Relaxed structures: CuPd(110) on Pb-ended PbTiO3(100) (tetragonal perovskite structure)

The metal film is strained to fit the substrate, and the learned potential PET-MAD placed it. DFT then relaxed the substrate's upper half and the film's two nearest planes, with the rest of the film rigid.

The strained film alone (16 Cu and 16 Pd atoms), relaxed in r2SCAN+rVV10:
32
Lattice="0 4.215 0 -11.6231 0 0 0 0 29.6017" pbc="T T F"
Cu -3.302 1.956 17.639
Cu -0.399 1.956 17.637
Cu -9.111 1.958 17.652
Cu -6.215 1.958 17.657
Pd -10.57 4.066 17.66
Pd -7.663 4.067 17.676
Pd -4.754 4.066 17.662
Pd -1.85 4.065 17.653
Pd -1.85 1.98 19.748
Cu -3.301 4.087 19.748
Cu -0.399 4.087 19.748
Pd -10.573 1.981 19.75
Pd -7.662 1.982 19.763
Pd -4.751 1.981 19.752
Cu -9.121 4.088 19.752
Cu -6.204 4.088 19.752
Cu -9.116 2.022 21.865
Cu -6.21 2.022 21.865
Cu -3.304 2.022 21.865
Cu -0.398 2.022 21.865
Pd -10.568 4.13 21.865
Pd -7.663 4.13 21.865
Pd -4.757 4.13 21.865
Pd -1.851 4.13 21.865
Pd -10.568 2.022 23.962
Pd -7.663 2.022 23.962
Pd -4.757 2.022 23.962
Pd -1.851 2.022 23.962
Cu -9.116 4.13 23.962
Cu -6.21 4.13 23.962
Cu -3.304 4.13 23.962
Cu -0.398 4.13 23.962

The substrate's slab alone (27 O, 9 Pb and 9 Ti atoms), relaxed in r2SCAN+rVV10:
45
Lattice="0 4.215 0 -11.6231 0 0 0 0 29.6017" pbc="T T F"
O -7.749 1.622 5.5
O -3.875 1.622 5.5
O 0 1.622 5.5
O -9.686 3.693 5.649
O -5.812 3.693 5.649
O -1.938 3.693 5.649
Ti -9.686 1.942 5.698
Ti -5.812 1.942 5.698
Ti -1.937 1.942 5.698
Pb -7.749 4.158 7.38
Pb -3.874 4.158 7.38
Pb 0 4.158 7.38
O -9.686 1.634 7.504
O -5.812 1.634 7.504
O -1.938 1.634 7.504
O -7.749 1.606 9.474
O -3.874 1.606 9.474
O 0 1.606 9.474
Ti -9.686 1.966 9.474
Ti -5.811 1.966 9.474
Ti -1.937 1.966 9.474
O -9.686 3.73 9.474
O -5.811 3.73 9.474
O -1.937 3.73 9.474
Pb -7.749 0.032 11.336
Pb -3.874 0.032 11.336
Pb 0 0.032 11.336
O -9.686 1.607 11.375
O -5.812 1.607 11.375
O -1.937 1.607 11.375
O -7.748 1.58 13.326
O -3.874 1.58 13.326
O 0 1.58 13.326
Ti -9.686 1.978 13.375
Ti -5.811 1.978 13.375
Ti -1.937 1.978 13.375
O -9.685 3.755 13.375
O -5.811 3.755 13.375
O -1.937 3.755 13.375
Pb -7.749 0.194 15.19
Pb -3.875 0.194 15.19
Pb 0 0.194 15.19
O -9.685 1.59 15.208
O -5.811 1.59 15.208
O -1.937 1.59 15.208

The strained film alone (16 Cu and 16 Pd atoms), relaxed in r2SCAN+rVV10:
32
Lattice="0 4.215 0 -11.6231 0 0 0 0 29.6017" pbc="T T F"
Pd -10.272 0.487 17.443
Pd -7.367 0.487 17.443
Pd -4.461 0.487 17.443
Pd -1.555 0.487 17.443
Cu -8.819 2.594 17.436
Cu -5.913 2.594 17.436
Cu -3.008 2.594 17.436
Cu -0.102 2.594 17.436
Cu -8.819 0.486 19.554
Cu -5.913 0.486 19.554
Cu -3.007 0.486 19.554
Cu -0.102 0.486 19.554
Pd -10.272 2.594 19.56
Pd -7.366 2.594 19.56
Pd -4.46 2.594 19.56
Pd -1.555 2.594 19.56
Pd -10.271 0.486 21.689
Pd -7.365 0.486 21.689
Pd -4.46 0.486 21.689
Pd -1.554 0.486 21.689
Cu -8.818 2.594 21.689
Cu -5.912 2.594 21.689
Cu -3.007 2.594 21.689
Cu -0.101 2.594 21.689
Cu -8.818 0.486 23.786
Cu -5.912 0.486 23.786
Cu -3.007 0.486 23.786
Cu -0.101 0.486 23.786
Pd -10.271 2.594 23.786
Pd -7.365 2.594 23.786
Pd -4.46 2.594 23.786
Pd -1.554 2.594 23.786
